Relaxed structures from a DFT study of a free-standing (100) film of 8 cation layers cut from tetragonal (P42/nmc) Hf0.5Zr0.5O2; indexed on a 3.6 × 3.6 × 5.2 Å cell, Hf and Zr in alternate planes, with 3 H2O taken up on each face per 37 Å² cell

They can include metastable forms, forms that only their symmetry keeps from distorting, and reference structures, such as a clean host or a free molecule. Many lattices were held, and may come from another functional. Learned potentials proposed many of the starting structures, and made any amorphous part.

A film (12 H, 8 Hf, 38 O and 8 Zr atoms), relaxed in r2SCAN+rVV10:
66
Lattice="5.1805 0 0 0 7.1601 0 0 0 31.7" pbc="T T F"
H 2.752 0.106 6.991
O 5.009 2.883 7.017
H 4.111 3.24 6.986
H 1.317 3.735 7.143
H 2.245 5.04 7.447
O 2.193 4.035 7.504
O 2.481 6.685 7.706
H 5.05 2.372 7.848
H 4.441 5.135 8.573
O 1.013 1.844 9.363
O 4.074 4.84 9.41
O 3.53 1.825 9.489
Hf 2.2 0.193 9.625
Zr 2.266 3.552 9.731
O 1.416 5.439 9.807
Hf 4.826 1.806 11.056
O 3.546 7.02 11.158
Zr 5.086 5.38 11.299
O 0.919 0.189 11.373
O 0.89 3.447 11.363
O 3.497 3.606 11.397
O 4.154 1.669 13.013
O 1.441 5.365 12.974
Zr 2.542 0.016 13.135
Hf 2.507 3.619 13.212
O 4.038 5.417 13.153
O 1.622 1.822 13.363
Zr 5.178 1.784 14.829
O 1.038 7.091 14.844
O 3.635 0.045 14.933
O 3.637 3.538 14.885
O 1.035 3.659 14.941
Hf 5.127 5.379 14.887
O 1.545 1.72 16.653
O 4.123 1.839 16.718
O 4.124 5.346 16.663
Hf 2.634 7.159 16.711
Zr 2.581 3.594 16.771
O 1.542 5.444 16.754
O 0.955 3.553 18.243
Hf 0.077 1.751 18.386
Zr 0.034 5.355 18.459
O 3.72 7.125 18.455
O 1.135 0.008 18.614
O 3.594 3.727 18.58
O 4.282 1.807 20.198
O 1.706 1.912 20.231
O 1.663 5.201 20.225
Zr 2.666 7.142 20.296
O 4.216 5.504 20.445
Hf 2.931 3.568 20.546
O 1.159 7.095 21.826
Zr 0.322 1.82 21.864
Hf 0.368 5.181 21.981
O 4.212 3.547 22.135
O 3.668 0.557 22.156
O 1.552 3.534 22.211
H 3.352 0.202 22.992
H 3.206 3.083 23.728
O 5.169 5.842 23.884
O 0.343 1.36 24.106
H 0.246 0.364 24.16
H 4.688 1.753 24.478
O 3.231 2.661 24.609
H 4.843 5.257 24.573
H 2.35 2.277 24.714

A film (12 H, 8 Hf, 38 O and 8 Zr atoms), relaxed in r2SCAN+rVV10:
66
Lattice="5.1805 0 0 0 7.1601 0 0 0 31.8" pbc="T T F"
H 0.241 3.115 6.987
H 2.917 0.126 7.119
O 4.541 2.732 7.091
H 3.081 3.632 7.218
H 2.339 5.02 7.535
O 2.244 4.023 7.589
O 2.593 6.7 7.808
H 4.565 2.305 7.97
H 4.419 5.175 8.702
O 1.035 1.846 9.482
O 4.097 4.826 9.538
O 3.555 1.833 9.559
Hf 2.218 0.199 9.713
Zr 2.265 3.56 9.829
O 1.427 5.445 9.868
Hf 4.835 1.813 11.149
O 3.549 7.037 11.251
Zr 5.102 5.396 11.398
O 0.922 0.179 11.468
O 0.881 3.468 11.462
O 3.484 3.573 11.496
O 4.172 1.657 13.115
O 1.453 5.372 13.08
Zr 2.551 0.023 13.234
O 4.049 5.414 13.241
Hf 2.511 3.626 13.312
O 1.63 1.825 13.452
Zr 0.004 1.785 14.925
O 1.044 7.095 14.944
O 3.64 0.035 15.031
O 3.642 3.542 14.983
O 1.039 3.659 15.039
Hf 5.132 5.381 14.985
O 1.553 1.72 16.757
O 4.13 1.837 16.815
O 4.133 5.344 16.765
Hf 2.641 7.158 16.811
Zr 2.588 3.594 16.872
O 1.548 5.444 16.853
O 0.962 3.554 18.345
Hf 0.081 1.753 18.485
Zr 0.041 5.356 18.562
O 3.724 7.125 18.556
O 1.14 0.008 18.717
O 3.601 3.723 18.682
O 4.289 1.806 20.3
O 1.712 1.911 20.335
O 1.67 5.2 20.328
Zr 2.671 7.142 20.398
O 4.224 5.502 20.546
Hf 2.938 3.566 20.649
O 1.167 7.094 21.93
Zr 0.328 1.819 21.968
Hf 0.375 5.18 22.085
O 4.219 3.546 22.238
O 3.677 0.553 22.259
O 1.559 3.533 22.315
H 3.357 0.204 23.095
H 3.204 3.074 23.828
O 0 5.84 23.989
O 0.349 1.358 24.208
H 0.255 0.36 24.262
H 4.693 1.748 24.579
O 3.231 2.646 24.707
H 4.857 5.254 24.678
H 2.35 2.263 24.813

A film (12 H, 8 Hf, 38 O and 8 Zr atoms), relaxed in r2SCAN+rVV10:
66
Lattice="5.1805 0 0 0 7.1601 0 0 0 31.7" pbc="T T F"
H 2.737 0.116 7.004
O 4.998 2.895 7.026
H 4.1 3.252 6.993
H 1.308 3.744 7.154
O 2.185 4.043 7.515
H 2.234 5.048 7.46
O 2.468 6.695 7.719
H 5.035 2.384 7.857
H 4.43 5.143 8.587
O 1.003 1.855 9.379
O 4.063 4.85 9.425
O 3.52 1.834 9.505
Hf 2.19 0.202 9.64
Zr 2.257 3.56 9.747
O 1.406 5.447 9.821
Hf 4.816 1.816 11.074
O 3.535 7.028 11.173
Zr 5.076 5.391 11.311
O 0.909 0.198 11.387
O 0.88 3.458 11.38
O 3.486 3.612 11.413
O 4.154 1.671 13.033
O 1.427 5.38 12.995
Zr 2.536 0.028 13.153
Hf 2.497 3.638 13.231
O 4.028 5.421 13.164
O 1.625 1.834 13.379
Zr 5.179 1.798 14.848
O 3.627 0.032 14.949
O 3.63 3.554 14.903
Hf 5.115 5.393 14.896
O 1.03 7.106 14.869
O 1.027 3.675 14.954
Hf 2.633 0.051 16.733
O 1.532 1.751 16.676
O 4.143 1.83 16.713
O 4.145 5.341 16.707
Zr 2.588 3.577 16.793
O 1.595 5.459 16.769
O 0.97 3.582 18.283
Zr 0.099 5.409 18.42
O 3.71 0.055 18.478
Hf 0.002 1.816 18.476
O 1.125 0.066 18.635
O 3.61 3.498 18.602
O 4.279 5.404 20.248
Zr 2.675 0.048 20.324
O 1.708 1.979 20.295
O 1.695 5.282 20.251
O 4.256 1.709 20.424
Hf 2.934 3.63 20.571
O 1.182 0.064 21.858
Hf 0.31 5.372 21.888
Zr 0.38 1.998 22.025
O 1.539 3.692 22.235
O 4.203 3.659 22.169
O 3.727 6.736 22.188
H 3.291 6.934 23.021
H 3.135 4.156 23.755
O 0.121 1.337 23.97
O 0.334 5.82 24.099
H 0.275 6.825 24.167
H 4.667 5.459 24.475
O 3.166 4.632 24.607
H 5.032 1.911 24.692
H 2.277 5.002 24.707

A film (12 H, 8 Hf, 38 O and 8 Zr atoms), relaxed in r2SCAN+rVV10:
66
Lattice="5.1805 0 0 0 7.1601 0 0 0 31.9" pbc="T T F"
O 4.981 1.75 7.043
H 1.93 3.111 7.016
H 4.455 0.925 7.107
H 4.305 2.441 7.162
H 3.036 5.989 7.27
O 2.59 3.53 7.579
O 3.334 6.737 7.8
H 0.722 1.611 8.402
H 4.759 4.989 8.563
O 1.28 1.543 9.236
O 4.581 4.462 9.351
Zr 2.703 3.467 9.586
Hf 2.727 0.012 9.663
O 3.827 1.762 9.758
O 1.829 5.359 9.887
O 4.29 6.773 10.913
Hf 0.069 1.646 11.188
O 1.466 3.175 11.292
Zr 0.291 5.153 11.336
O 1.635 0.278 11.506
O 4.084 3.581 11.572
O 1.699 5.199 12.864
O 4.335 1.361 12.975
Hf 2.834 3.565 13.193
O 4.225 5.527 13.326
Zr 2.761 7.077 13.251
O 1.814 1.856 13.615
O 4.143 3.389 14.761
O 1.432 6.856 14.839
Zr 0.219 1.761 14.888
Hf 5.177 5.324 15.147
O 4.004 0.166 15.246
O 1.443 3.823 15.178
O 1.151 1.547 16.721
O 3.771 5.206 16.654
Hf 2.598 0.047 16.753
Zr 2.375 3.611 17.012
O 3.63 1.983 17.141
O 1.163 5.674 17.06
O 0.778 3.514 18.284
Zr 5.013 5.454 18.647
O 3.55 7.004 18.575
Hf 4.941 1.805 18.708
O 3.437 4.013 18.925
O 0.896 0.171 19.035
O 3.69 1.792 20.328
O 0.954 5.091 20.394
Zr 2.302 0.221 20.564
O 1.126 2.197 20.607
Hf 2.522 3.727 20.712
O 3.479 5.759 20.99
O 0.762 0.013 22.011
O 3.946 3.61 22.143
Hf 5.045 5.36 22.238
Zr 5.069 1.905 22.313
O 3.19 0.912 22.549
O 1.311 3.828 22.665
H 3.014 0.383 23.336
H 1.869 3.76 23.498
O 4.439 5.796 24.1
O 0.002 1.841 24.32
H 4.736 6.545 24.629
H 3.469 2.93 24.736
H 3.317 4.446 24.793
H 0.662 2.258 24.884
O 2.792 3.621 24.856
